Relaxed point defects in Y4Zr3O12 (P-1)

Each is one defect in a periodic cell, named by the atoms that it adds and removes. Nearby atoms may have rearranged, and its site needn't be the most stable one. Unless it was free, the lattice is the bulk crystal's, which may come from another functional.

Y in place of one O atom (O47Y17Zr12, charge +2, atomic moments summing to 0.8 μB), loosely relaxed in r2SCAN:
76
Lattice="7.3678 -6.2965 0.0089 7.2941 1.2886 -6.3387 3.2408 11.2501 6.3526" pbc="T T T"
Y 11.778 -3.287 -5.47
O 14.106 -3.239 -5.358
O 10.202 -1.577 -5.197
O 7.555 0.311 -4.388
Zr 8.368 -1.689 -4.265
Zr 14.579 -1.59 -3.983
Y 11.49 -0.07 -3.861
O 11.45 -4.38 -3.558
O 10.42 1.891 -3.58
O 12.501 -2.002 -3.538
O 9.546 -0.561 -2.824
O 8.536 5.627 -2.757
O 8.429 -3.06 -2.691
O 13.674 3.229 -2.688
Y 8.468 1.429 -2.542
Y 14.8 1.362 -2.47
O 7.284 3.262 -2.502
Zr 11.581 2.898 -2.073
Zr 5.226 2.914 -1.976
O 5.968 0.918 -1.899
O 12.324 0.909 -1.888
O 11.299 7.19 -1.92
O 16.087 2.834 -1.13
O 9.759 2.864 -1.141
O 10.66 -3.434 -1.029
Y 9.374 -1.354 -0.904
O 7.011 -1.86 -0.777
O 12.172 4.402 -0.771
Y 14.442 4.519 -0.833
Y 8.163 4.563 -0.777
O 5.792 4.409 -0.643
O 11.167 10.539 -0.643
Y 8.262 -3.816 -0.406
O 1.916 0.473 -0.353
O 8.32 0.563 -0.432
O 7.26 6.758 -0.404
O 13.559 6.745 -0.326
Zr 6.367 -0.033 -0.01
Zr 11.58 6.236 -0.005
Zr 5.315 6.315 0.038
Zr 10.464 12.268 0.043
O 4.386 -0.507 0.359
O 15.891 5.724 0.418
O 9.619 5.766 0.416
O 10.693 -0.434 0.473
O 5.813 1.846 0.728
O 12.035 1.887 0.734
Y 8.708 7.971 0.815
O 11.023 8.075 0.781
Y 3.593 1.596 0.889
Y 9.746 1.756 0.875
O 7.09 9.682 1.141
O 8.165 3.446 1.176
O 11.878 5.262 1.935
O 6.567 -0.942 1.987
O 5.56 5.344 1.977
Zr 12.658 3.277 2.109
Zr 6.329 3.36 2.11
Y 3.181 4.943 2.512
Y 9.423 4.914 2.521
Y 8.393 11.182 2.508
O 4.223 2.997 2.644
O 9.498 9.299 2.591
O 10.541 3.012 2.746
O 8.289 6.866 2.707
O 9.415 0.6 2.763
O 7.513 4.337 3.616
O 6.498 10.597 3.607
Y 12.837 6.231 3.663
O 5.335 8.211 3.666
Y 6.418 6.292 3.902
Zr 9.402 7.941 4.117
Zr 3.233 7.866 4.226
O 10.256 5.945 4.557
O 7.724 7.827 5.231
Y 6.155 9.512 5.514

Y in place of one O atom (O47Y17Zr12, charge +4, atomic moments summing to 0.5 μB), loosely relaxed in r2SCAN:
76
Lattice="7.3678 -6.2965 0.0089 7.2941 1.2886 -6.3387 3.2408 11.2501 6.3526" pbc="T T T"
Y 11.765 -3.29 -5.486
O 14.199 -3.236 -5.326
O 10.204 -1.589 -5.202
O 7.53 0.305 -4.381
Zr 8.363 -1.682 -4.297
Zr 14.499 -1.617 -3.986
Y 11.479 -0.058 -3.872
O 10.399 1.905 -3.61
O 11.451 -4.338 -3.54
O 12.512 -1.979 -3.505
O 9.543 -0.541 -2.861
O 8.532 5.587 -2.827
O 8.413 -3.02 -2.655
O 13.663 3.231 -2.691
Y 8.462 1.438 -2.545
Y 14.802 1.37 -2.489
O 7.256 3.261 -2.5
Zr 11.572 2.897 -2.081
O 5.957 0.894 -1.882
O 12.283 0.897 -1.888
Zr 5.241 2.893 -1.941
O 11.306 7.213 -1.917
O 9.746 2.851 -1.156
O 16.081 2.845 -1.133
O 10.641 -3.434 -0.953
Y 9.429 -1.338 -0.978
O 12.154 4.419 -0.799
Y 14.433 4.521 -0.839
Y 8.172 4.565 -0.79
O 7.092 -2.007 -0.609
O 5.787 4.379 -0.61
O 11.167 10.542 -0.621
O 8.333 0.516 -0.464
Y 8.361 -3.842 -0.41
O 7.253 6.75 -0.433
O 1.902 0.489 -0.321
O 13.548 6.763 -0.316
Zr 6.399 -0.068 -0.005
Zr 11.567 6.236 -0.01
Zr 5.312 6.311 0.036
Zr 10.458 12.246 0.082
O 4.405 -0.524 0.335
O 9.603 5.779 0.406
O 15.881 5.763 0.419
O 10.687 -0.478 0.49
O 5.88 1.789 0.744
O 12.021 1.874 0.733
Y 8.687 7.98 0.79
O 11.001 8.069 0.809
Y 3.701 1.549 0.879
Y 9.738 1.746 0.869
O 7.085 9.691 1.143
O 8.172 3.455 1.169
O 11.854 5.257 1.919
O 6.546 -0.957 1.993
O 5.562 5.357 1.993
Zr 12.646 3.266 2.1
Zr 6.345 3.369 2.112
Y 9.414 4.899 2.489
Y 8.361 11.197 2.506
O 4.216 2.987 2.589
Y 3.227 4.967 2.555
O 9.477 9.32 2.621
O 10.535 3.02 2.744
O 8.31 6.883 2.724
O 9.422 0.598 2.766
O 7.515 4.347 3.611
Y 12.818 6.244 3.591
O 6.47 10.626 3.604
O 5.335 8.222 3.669
Y 6.404 6.296 3.91
Zr 9.37 7.947 4.066
Zr 3.222 7.888 4.224
O 10.28 6.077 4.602
O 7.745 7.86 5.225
Y 6.148 9.511 5.499

Y in place of one O atom (O47Y17Zr12, charge -2, atomic moments summing to 0.8 μB), loosely relaxed in r2SCAN:
76
Lattice="7.3678 -6.2965 0.0089 7.2941 1.2886 -6.3387 3.2408 11.2501 6.3526" pbc="T T T"
Zr 7.277 1.242 -6.209
Y 11.673 -3.31 -5.423
O 13.777 -3.115 -5.433
O 10.172 -1.574 -5.215
O 7.526 0.311 -4.326
Zr 8.35 -1.667 -4.241
Zr 14.644 -1.659 -4.04
Y 11.536 -0.113 -3.86
O 11.424 -4.413 -3.521
O 10.554 1.851 -3.542
O 12.448 -2.012 -3.383
O 9.551 -0.535 -2.876
O 8.461 -3.025 -2.708
O 13.71 3.229 -2.734
O 8.596 5.65 -2.681
Y 9.563 -5.006 -2.58
Y 8.525 1.485 -2.628
Y 14.803 1.316 -2.478
O 7.27 3.238 -2.432
Zr 11.645 2.904 -2.091
O 5.935 0.886 -1.884
O 12.393 0.917 -1.857
Zr 5.224 2.874 -1.913
O 11.277 7.195 -1.914
O 16.069 2.803 -1.138
O 9.821 2.897 -1.15
O 10.684 -3.42 -1.008
O 6.918 -1.816 -0.922
Y 9.341 -1.378 -0.93
Y 14.502 4.531 -0.835
Y 8.161 4.555 -0.796
O 12.219 4.385 -0.748
O 2.057 0.408 -0.494
O 8.321 0.619 -0.466
O 5.846 4.356 -0.484
O 7.274 6.743 -0.384
O 13.537 6.724 -0.37
Y 8.266 -3.826 -0.272
Zr 6.421 -0.084 0.038
Zr 11.573 6.234 -0.02
Zr 5.324 6.295 0.055
O 4.408 -0.565 0.373
O 10.711 -0.407 0.408
O 15.856 5.714 0.446
O 9.629 5.752 0.426
O 5.784 1.841 0.718
O 11.027 8.083 0.74
O 12.055 1.863 0.768
Y 8.719 7.971 0.82
Y 3.527 1.549 0.879
Y 9.76 1.747 0.854
O 7.084 9.651 1.107
O 8.186 3.431 1.174
O 11.887 5.283 1.93
O 6.53 -0.929 2.006
Zr 6.311 3.364 2.039
O 5.544 5.361 1.994
Zr 12.666 3.306 2.102
Y 3.099 4.919 2.452
Y 9.437 4.932 2.543
Y 8.412 11.192 2.512
O 9.484 9.264 2.564
O 9.403 0.624 2.741
O 4.244 3.014 2.66
O 10.55 3.024 2.727
O 8.261 6.851 2.679
O 7.516 4.339 3.597
O 5.329 8.204 3.639
O 6.502 10.558 3.558
Y 6.411 6.295 3.891
Zr 9.409 7.925 4.167
Zr 3.25 7.905 4.255
O 10.296 5.972 4.492
O 7.666 7.79 5.2
Y 6.121 9.535 5.503
O 3.829 9.314 5.645

Zr in place of one O atom (O47Y16Zr13, charge +2, atomic moments summing to 1.6 μB), loosely relaxed in r2SCAN:
76
Lattice="7.3678 -6.2965 0.0089 7.2941 1.2886 -6.3387 3.2408 11.2501 6.3526" pbc="T T T"
Y 11.754 -3.291 -5.471
O 14.085 -3.252 -5.392
O 10.183 -1.58 -5.201
O 7.555 0.31 -4.393
Zr 8.369 -1.676 -4.23
Zr 14.578 -1.593 -4.059
Y 11.489 -0.064 -3.87
O 11.445 -4.38 -3.566
O 12.504 -1.997 -3.569
O 10.421 1.898 -3.583
O 9.551 -0.56 -2.839
O 8.535 5.616 -2.794
O 13.68 3.225 -2.687
Y 9.579 -5.006 -2.639
O 8.41 -3.02 -2.593
O 7.282 3.261 -2.555
Y 8.47 1.426 -2.538
Y 14.802 1.352 -2.475
Zr 11.584 2.897 -2.075
Zr 5.224 2.911 -2.007
O 5.979 0.91 -1.909
O 12.322 0.906 -1.89
O 11.299 7.205 -1.908
O 10.662 -3.47 -1.054
O 16.09 2.825 -1.125
O 9.756 2.861 -1.148
Y 9.386 -1.367 -0.903
O 12.172 4.405 -0.772
Y 14.449 4.515 -0.837
Y 8.158 4.56 -0.807
O 5.789 4.405 -0.668
O 7.019 -1.942 -0.643
Zr 8.265 -3.84 -0.376
O 8.312 0.555 -0.433
O 7.262 6.753 -0.405
O 1.926 0.5 -0.344
O 13.557 6.746 -0.339
Zr 6.361 -0.036 -0.015
Zr 11.583 6.237 0.01
Zr 5.313 6.311 0.032
Zr 10.466 12.312 0.05
O 4.379 -0.508 0.35
O 15.888 5.721 0.411
O 9.615 5.77 0.4
O 10.699 -0.445 0.495
O 5.823 1.834 0.735
O 12.037 1.884 0.728
Y 8.71 7.974 0.82
O 11.026 8.069 0.829
Y 3.594 1.612 0.885
Y 9.745 1.749 0.869
O 7.094 9.678 1.141
O 8.164 3.45 1.16
O 11.875 5.267 1.935
O 6.569 -0.929 1.985
O 5.574 5.34 1.975
Zr 12.655 3.286 2.105
Zr 6.341 3.354 2.11
Y 9.431 4.914 2.501
Y 3.197 4.951 2.533
Y 8.375 11.185 2.5
O 4.23 3 2.645
O 9.495 9.304 2.637
O 10.539 3.013 2.727
O 8.312 6.877 2.728
O 9.414 0.603 2.763
O 7.525 4.338 3.612
O 6.488 10.597 3.605
O 5.334 8.21 3.657
Y 6.418 6.294 3.898
Zr 9.416 7.935 4.14
Zr 3.23 7.883 4.221
O 10.295 5.975 4.525
O 7.723 7.831 5.232
Y 6.145 9.512 5.51
O 3.862 9.288 5.659

Zr in place of one O atom (O47Y16Zr13, charge +4), loosely relaxed in r2SCAN:
76
Lattice="7.3678 -6.2965 0.0089 7.2941 1.2886 -6.3387 3.2408 11.2501 6.3526" pbc="T T T"
Y 11.775 -3.274 -5.503
O 14.219 -3.248 -5.426
O 10.183 -1.578 -5.205
O 7.54 0.299 -4.379
Zr 8.373 -1.671 -4.254
Zr 14.591 -1.59 -4.097
Y 11.501 -0.069 -3.871
O 11.43 -4.334 -3.562
O 12.539 -2.007 -3.624
O 10.428 1.892 -3.588
O 9.562 -0.565 -2.835
O 8.543 5.593 -2.834
O 13.679 3.224 -2.653
O 8.379 -3.024 -2.573
Y 8.479 1.435 -2.55
O 7.262 3.261 -2.569
Y 14.804 1.352 -2.481
Zr 11.586 2.883 -2.052
Zr 5.26 2.927 -2.036
O 5.951 0.925 -1.886
O 12.308 0.883 -1.891
O 11.305 7.222 -1.91
O 9.74 2.849 -1.154
O 16.095 2.839 -1.117
O 10.52 -3.462 -0.959
Y 9.429 -1.336 -0.919
O 12.165 4.414 -0.775
Y 14.438 4.516 -0.825
Y 8.156 4.559 -0.822
O 5.735 4.377 -0.672
O 7.129 -2.102 -0.516
O 8.31 0.511 -0.465
Zr 8.384 -3.872 -0.442
O 7.256 6.739 -0.419
O 1.875 0.566 -0.286
O 13.55 6.765 -0.328
Zr 6.377 -0.049 0.014
Zr 11.566 6.238 -0.022
Zr 5.314 6.312 0.034
Zr 10.433 12.267 0.09
O 4.386 -0.51 0.33
O 9.599 5.778 0.376
O 15.869 5.754 0.446
O 10.693 -0.441 0.508
O 12.022 1.89 0.696
O 5.89 1.77 0.793
Y 8.696 7.977 0.797
Y 3.683 1.596 0.918
Y 9.729 1.743 0.867
O 11.019 8.05 0.875
O 8.161 3.463 1.154
O 7.092 9.682 1.158
O 11.826 5.246 1.909
O 6.573 -0.931 1.979
O 5.582 5.34 1.979
Zr 12.638 3.265 2.086
Zr 6.358 3.353 2.148
Y 9.41 4.891 2.454
Y 3.224 4.958 2.549
Y 8.351 11.192 2.526
O 4.244 2.991 2.638
O 10.53 3.014 2.723
O 8.328 6.873 2.735
O 9.479 9.324 2.653
O 9.416 0.601 2.768
Y 12.8 6.256 3.547
O 7.534 4.343 3.622
O 5.335 8.22 3.648
O 6.444 10.642 3.609
Y 6.397 6.291 3.902
Zr 9.365 7.941 4.084
Zr 3.218 7.892 4.21
O 10.286 6.084 4.636
O 7.727 7.876 5.22
Y 6.141 9.518 5.498
O 3.872 9.292 5.675

Zr in place of one O atom (O47Y16Zr13, charge +6), loosely relaxed in r2SCAN:
76
Lattice="7.3678 -6.2965 0.0089 7.2941 1.2886 -6.3387 3.2408 11.2501 6.3526" pbc="T T T"
Y 11.689 -3.34 -5.497
O 10.137 -1.605 -5.2
O 7.576 0.331 -4.419
Zr 14.514 -1.949 -4.217
Zr 8.31 -1.638 -4.215
Y 11.445 -0.122 -3.91
O 11.455 -4.394 -3.561
O 12.562 -2.022 -3.632
O 10.358 1.83 -3.574
O 8.471 5.696 -2.923
O 9.594 -0.647 -2.792
O 7.358 3.156 -2.647
O 13.633 3.207 -2.642
Y 9.462 -5.026 -2.504
O 8.346 -2.978 -2.454
Y 8.474 1.242 -2.483
Y 14.657 1.347 -2.208
Zr 5.282 2.816 -2.089
Zr 11.532 2.808 -2.132
O 6.084 0.844 -2.003
O 12.375 0.83 -1.951
O 11.329 7.463 -1.725
O 11.744 4.776 -1.337
O 9.681 2.772 -1.185
Y 9.714 -1.894 -1.101
O 3.489 2.618 -1.146
O 16.031 2.778 -1.119
O 5.699 4.467 -0.818
Y 8.108 4.559 -0.839
Y 14.478 4.571 -0.845
O 1.918 0.431 -0.408
O 13.549 6.676 -0.366
O 8.206 0.177 -0.296
O 7.19 6.7 -0.241
Zr 6.108 0.187 -0.093
Zr 17.872 6.175 -0.017
Zr 5.234 6.261 0.073
Zr 11.567 6.301 0.126
O 4.305 -0.488 0.368
O 15.914 5.742 0.37
O 9.579 5.764 0.35
O 10.57 -0.462 0.514
O 5.718 1.94 0.539
O 12.048 2.002 0.516
O 6.727 -4.388 0.584
Y 3.301 1.628 0.843
Y 9.855 1.93 0.811
O 9.001 -2.761 0.938
Y 8.683 7.993 0.895
O 10.956 8.059 0.962
O 8.104 3.406 1.084
O 7.085 9.696 1.104
Zr 8.733 -0.802 1.442
O 6.686 -1.072 1.661
O 11.908 5.222 1.871
Zr 6.34 3.321 2.134
Zr 12.7 3.284 2.136
O 5.469 5.26 2.068
Y 9.412 4.872 2.438
Y 8.354 11.154 2.442
O 4.243 2.8 2.496
O 10.547 2.977 2.645
O 9.291 0.598 2.718
O 8.356 6.838 2.782
O 9.461 9.27 2.82
Y 3.523 4.638 3.247
O 7.512 4.311 3.563
O 5.34 8.216 3.639
O 6.461 10.613 3.596
Y 6.444 6.329 3.926
Zr 9.506 7.705 4.184
O 10.332 5.793 4.332
Zr 3.196 7.998 4.267
O 7.806 7.862 5.247
Y 6.096 9.498 5.494
O 3.803 9.32 5.65

Zr in place of one O atom (O47Y16Zr13, charge -2), loosely relaxed in r2SCAN:
76
Lattice="7.3678 -6.2965 0.0089 7.2941 1.2886 -6.3387 3.2408 11.2501 6.3526" pbc="T T T"
Zr 7.293 1.313 -6.179
O 13.7 -2.975 -5.764
Y 11.638 -3.292 -5.454
O 10.138 -1.561 -5.212
O 7.502 0.272 -4.312
Zr 8.338 -1.673 -4.19
Zr 14.638 -1.732 -4.149
Y 11.561 -0.11 -3.882
O 11.422 -4.418 -3.556
O 12.463 -2.04 -3.504
O 10.589 1.859 -3.523
O 9.587 -0.539 -2.861
Y 8.56 1.482 -2.674
O 13.726 3.211 -2.681
O 8.555 5.609 -2.731
Y 9.54 -5 -2.577
O 8.459 -2.997 -2.637
Y 14.806 1.279 -2.476
O 7.261 3.211 -2.515
Zr 5.189 2.877 -1.99
Zr 11.662 2.883 -2.033
O 5.88 0.877 -1.868
O 12.421 0.881 -1.883
O 11.261 7.211 -1.901
O 9.806 2.898 -1.155
O 10.695 -3.444 -1.06
O 16.08 2.782 -1.108
Y 9.339 -1.392 -0.907
O 7.033 -1.84 -0.753
Y 8.136 4.538 -0.824
Y 14.528 4.536 -0.809
O 12.237 4.393 -0.724
O 5.804 4.397 -0.624
O 2.072 0.435 -0.459
O 8.307 0.617 -0.47
O 7.277 6.736 -0.355
O 13.531 6.729 -0.387
Zr 8.38 -3.849 -0.248
Zr 6.381 -0.033 0.007
Zr 11.564 6.239 -0.024
Zr 5.32 6.288 0.043
O 4.404 -0.559 0.361
O 10.702 -0.399 0.448
O 9.618 5.746 0.403
O 15.876 5.726 0.471
O 12.035 1.901 0.679
Y 9.738 1.744 0.849
O 5.8 1.853 0.772
O 11.022 8.067 0.812
Y 3.514 1.59 0.907
Y 8.72 7.961 0.884
O 7.095 9.641 1.127
O 8.162 3.441 1.165
O 11.87 5.279 1.915
O 6.585 -0.928 1.956
O 5.569 5.34 1.975
Zr 6.333 3.344 2.116
Zr 12.644 3.309 2.079
Y 3.107 4.915 2.474
Y 9.459 4.943 2.537
Y 8.391 11.161 2.517
O 9.394 0.614 2.746
O 4.254 3.023 2.733
O 10.53 3.013 2.697
O 9.47 9.244 2.698
O 8.321 6.839 2.752
O 7.538 4.334 3.62
O 5.296 8.19 3.594
O 6.458 10.56 3.552
Y 6.427 6.315 3.882
Zr 3.229 7.925 4.251
Zr 9.464 7.899 4.337
O 10.403 5.96 4.457
O 7.595 7.836 5.181
Y 6.091 9.547 5.5
O 3.811 9.36 5.61

Zr in place of one O atom (O47Y16Zr13, charge -4), loosely relaxed in r2SCAN:
76
Lattice="7.3678 -6.2965 0.0089 7.2941 1.2886 -6.3387 3.2408 11.2501 6.3526" pbc="T T T"
Zr 7.257 1.332 -6.21
Y 11.646 -3.288 -5.508
O 10.072 -1.618 -5.209
O 7.44 0.295 -4.341
Zr 8.28 -1.669 -4.19
Zr 14.662 -1.653 -4.108
O 12.534 -2.081 -3.802
Y 11.56 -0.136 -3.701
O 11.408 -4.358 -3.53
O 10.515 1.858 -3.517
O 9.458 -0.496 -2.908
O 8.49 -3.024 -2.672
O 13.737 3.281 -2.661
O 8.614 5.617 -2.723
Y 9.561 -5.017 -2.561
Y 8.453 1.49 -2.64
Y 14.782 1.319 -2.491
O 7.211 3.302 -2.474
Zr 11.653 2.946 -2.094
Zr 5.115 3.178 -2.023
O 12.448 1.045 -1.916
O 11.244 7.221 -1.881
O 5.926 0.877 -1.833
O 9.795 2.91 -1.163
O 16.064 2.791 -1.089
O 10.691 -3.504 -0.987
Y 9.522 -1.419 -0.969
O 7.072 -1.851 -0.808
Y 8.186 4.529 -0.794
Y 14.492 4.549 -0.832
O 12.19 4.426 -0.742
O 8.359 0.6 -0.48
O 2.07 0.42 -0.432
O 7.237 6.666 -0.417
O 13.511 6.727 -0.412
Zr 8.419 -3.83 -0.208
O 5.991 4.098 -0.193
Zr 12.616 -0.183 -0.121
Zr 6.416 -0.06 -0.029
Zr 11.556 6.266 0.002
O 6.362 -4.239 0.255
O 4.427 -0.628 0.4
O 9.611 5.766 0.425
O 10.679 -0.392 0.535
O 15.842 5.752 0.486
O 12.045 1.864 0.692
Y 9.775 1.729 0.846
O 10.944 8.089 0.785
Y 3.599 1.503 0.906
Y 8.653 7.954 0.89
O 5.87 1.676 0.959
O 7.082 9.653 1.113
O 8.264 3.431 1.203
O 11.898 5.279 1.9
O 6.629 -0.937 1.974
Zr 6.351 3.397 1.991
O 5.524 5.359 2.011
Zr 12.636 3.261 2.064
Y 3.142 4.933 2.496
Y 9.472 4.938 2.54
Y 8.393 11.208 2.569
O 4.258 3.016 2.65
O 10.547 3.023 2.721
O 9.432 9.248 2.725
O 9.397 0.641 2.77
O 8.331 6.838 2.766
O 7.549 4.361 3.605
O 5.278 8.185 3.605
O 6.46 10.549 3.566
Y 6.41 6.311 3.848
Zr 3.216 7.929 4.268
O 10.449 5.922 4.402
Zr 9.474 7.857 4.403
O 7.54 7.853 5.144
Y 6.091 9.542 5.538
O 3.795 9.373 5.61

Zr in place of one O atom (O47Y16Zr13, charge +3, atomic moments summing to 0.8 μB), loosely relaxed in r2SCAN:
76
Lattice="7.3678 -6.2965 0.0089 7.2941 1.2886 -6.3387 3.2408 11.2501 6.3526" pbc="T T T"
Y 11.767 -3.281 -5.488
O 14.163 -3.203 -5.451
O 10.188 -1.578 -5.196
O 7.55 0.312 -4.388
Zr 8.372 -1.678 -4.242
Zr 14.585 -1.59 -4.062
Y 11.49 -0.068 -3.864
O 11.442 -4.362 -3.565
O 12.521 -2.006 -3.597
O 10.416 1.893 -3.583
O 9.546 -0.564 -2.823
O 8.544 5.605 -2.809
O 13.677 3.225 -2.671
O 8.421 -3.046 -2.602
O 7.265 3.259 -2.557
Y 8.474 1.432 -2.538
Y 14.801 1.354 -2.473
Zr 11.582 2.892 -2.067
Zr 5.229 2.925 -2.012
O 5.951 0.927 -1.895
O 12.316 0.897 -1.892
O 11.302 7.21 -1.91
O 16.095 2.831 -1.115
O 9.748 2.863 -1.15
O 10.573 -3.443 -1
Y 9.37 -1.345 -0.893
O 12.172 4.407 -0.777
Y 14.444 4.516 -0.829
Y 8.156 4.561 -0.807
O 7.066 -1.949 -0.65
O 5.761 4.395 -0.671
Zr 8.33 -3.867 -0.443
O 8.304 0.56 -0.439
O 7.256 6.747 -0.407
O 1.895 0.526 -0.323
O 13.555 6.752 -0.33
Zr 6.359 -0.037 -0.008
Zr 11.573 6.236 -0.017
Zr 5.308 6.311 0.031
Zr 10.458 12.267 0.054
O 4.375 -0.509 0.348
O 15.888 5.747 0.431
O 9.608 5.772 0.392
O 10.689 -0.441 0.5
O 12.028 1.887 0.712
O 5.838 1.813 0.764
Y 8.707 7.969 0.824
Y 3.617 1.597 0.895
Y 9.734 1.753 0.871
O 11.031 8.05 0.854
O 8.16 3.46 1.162
O 7.098 9.68 1.153
O 11.854 5.244 1.914
O 6.573 -0.938 1.98
O 5.575 5.341 1.975
Zr 12.65 3.264 2.096
Zr 6.342 3.352 2.127
Y 9.418 4.906 2.486
Y 3.215 4.96 2.541
Y 8.379 11.18 2.515
O 4.225 2.995 2.639
O 9.502 9.309 2.649
O 10.536 3.013 2.735
O 8.326 6.874 2.74
O 9.413 0.603 2.767
O 7.528 4.336 3.62
Y 12.82 6.231 3.591
O 6.475 10.614 3.609
O 5.336 8.211 3.655
Y 6.423 6.294 3.898
Zr 9.417 7.941 4.145
Zr 3.223 7.881 4.217
O 10.299 5.998 4.584
O 7.728 7.844 5.235
Y 6.153 9.506 5.505
O 3.876 9.265 5.687

Zr in place of one O atom (O47Y16Zr13, charge +1, atomic moments summing to 0.9 μB), loosely relaxed in r2SCAN:
76
Lattice="7.3678 -6.2965 0.0089 7.2941 1.2886 -6.3387 3.2408 11.2501 6.3526" pbc="T T T"
Y 11.752 -3.294 -5.465
O 14.052 -3.249 -5.379
O 10.184 -1.577 -5.195
O 7.569 0.316 -4.386
Zr 8.367 -1.685 -4.215
Zr 14.593 -1.584 -4.07
Y 11.485 -0.071 -3.865
O 11.451 -4.39 -3.561
O 12.499 -1.995 -3.558
O 10.423 1.893 -3.576
O 9.549 -0.562 -2.822
O 8.539 5.625 -2.784
O 13.68 3.225 -2.7
Y 9.586 -5.014 -2.615
O 8.435 -3.031 -2.599
Y 8.467 1.426 -2.54
Y 14.803 1.351 -2.473
O 7.287 3.26 -2.546
Zr 11.586 2.901 -2.081
Zr 5.225 2.914 -2.005
O 5.98 0.914 -1.911
O 12.33 0.913 -1.889
O 11.295 7.201 -1.908
O 10.673 -3.457 -1.054
O 16.087 2.819 -1.127
O 9.764 2.87 -1.144
Y 9.344 -1.382 -0.882
O 12.181 4.397 -0.768
Y 14.458 4.517 -0.838
Y 8.156 4.562 -0.808
O 6.987 -1.879 -0.712
O 5.797 4.416 -0.667
Zr 8.237 -3.856 -0.365
O 1.962 0.452 -0.384
O 8.309 0.573 -0.42
O 7.262 6.755 -0.4
O 13.56 6.735 -0.342
Zr 6.353 -0.025 -0.015
Zr 11.587 6.235 0.009
Zr 5.31 6.312 0.029
Zr 10.485 12.333 0.042
O 4.381 -0.516 0.362
O 15.894 5.712 0.407
O 9.621 5.763 0.4
O 10.697 -0.442 0.482
O 5.796 1.862 0.715
O 12.038 1.884 0.734
Y 8.718 7.97 0.834
O 11.037 8.061 0.822
Y 3.546 1.607 0.874
Y 9.746 1.755 0.871
O 7.094 9.674 1.133
O 8.161 3.451 1.16
O 11.883 5.269 1.939
O 6.57 -0.918 1.985
O 5.566 5.339 1.972
Zr 12.662 3.29 2.108
Zr 6.33 3.354 2.098
Y 9.431 4.931 2.517
Y 3.188 4.952 2.52
Y 8.395 11.18 2.495
O 9.511 9.301 2.614
O 4.222 3.003 2.653
O 10.539 3.017 2.731
O 8.296 6.869 2.714
O 9.412 0.606 2.759
O 7.523 4.334 3.609
O 6.505 10.581 3.596
O 5.332 8.205 3.651
Y 6.432 6.298 3.894
Zr 3.234 7.886 4.227
Zr 9.431 7.945 4.178
O 10.292 5.956 4.527
O 7.707 7.812 5.24
Y 6.144 9.51 5.512
O 3.86 9.274 5.66

Zr in place of one O atom (O47Y16Zr13, charge +5, atomic moments summing to 0.6 μB), loosely relaxed in r2SCAN:
76
Lattice="7.3678 -6.2965 0.0089 7.2941 1.2886 -6.3387 3.2408 11.2501 6.3526" pbc="T T T"
Y 11.794 -3.226 -5.595
O 14.209 -3.284 -5.425
O 10.261 -1.488 -5.277
Zr 8.443 -1.591 -4.342
O 7.482 0.352 -4.331
Zr 14.587 -1.627 -4.064
Y 11.513 -0.022 -3.945
O 11.478 -4.31 -3.692
O 12.561 -1.963 -3.667
O 10.366 1.926 -3.626
O 9.582 -0.596 -2.918
O 8.461 5.623 -2.764
O 13.628 3.234 -2.696
Y 8.444 1.391 -2.528
Y 14.736 1.36 -2.497
O 7.245 3.259 -2.529
O 8.23 -2.778 -2.211
Zr 5.188 2.898 -2.107
Zr 11.522 2.897 -2.081
O 5.956 0.899 -1.922
O 12.271 0.917 -1.934
O 11.24 7.269 -1.868
O 10.551 -3.622 -1.187
O 9.689 2.835 -1.144
O 16.039 2.845 -1.116
Y 9.735 -1.422 -0.967
O 12.133 4.462 -0.857
Y 14.402 4.535 -0.85
O 5.458 4.471 -0.806
Y 8.126 4.577 -0.808
Zr 8.306 -4.003 -0.503
O 8.309 0.326 -0.507
O 7.195 6.738 -0.433
O 13.56 6.786 -0.394
O 11.153 10.302 -0.332
O 1.799 0.452 -0.233
Zr 12.63 0.064 0.047
Zr 6.339 0.181 0.027
Zr 11.576 6.221 -0.032
Zr 10.432 12.152 0.129
O 4.389 -0.401 0.29
O 9.579 5.9 0.339
O 15.857 5.735 0.396
O 10.667 -0.356 0.581
O 5.813 1.931 0.688
O 11.961 1.946 0.656
Y 8.56 7.986 0.767
O 9.001 -2.748 0.947
Y 3.572 1.666 0.871
Y 9.689 1.732 0.87
O 8.1 3.482 1.138
O 7.043 9.67 1.146
O 11.582 7.676 1.527
O 6.592 -0.964 1.849
O 11.739 5.089 1.801
O 5.54 5.374 1.972
Zr 12.597 3.265 2.105
Zr 6.313 3.42 2.18
Y 9.398 4.899 2.426
O 9.517 9.282 2.465
Y 8.301 11.17 2.503
O 4.188 3.016 2.606
Y 3.114 4.959 2.55
O 8.247 6.844 2.667
O 9.35 0.604 2.786
O 10.462 2.995 2.753
Y 12.694 6.472 3.201
O 6.334 10.782 3.544
O 7.498 4.366 3.61
O 5.277 8.279 3.722
Y 6.354 6.338 3.881
Zr 9.37 7.901 3.948
Zr 3.157 7.898 4.212
O 10.355 6.033 4.436
O 7.77 7.986 5.132
Y 6.138 9.616 5.449
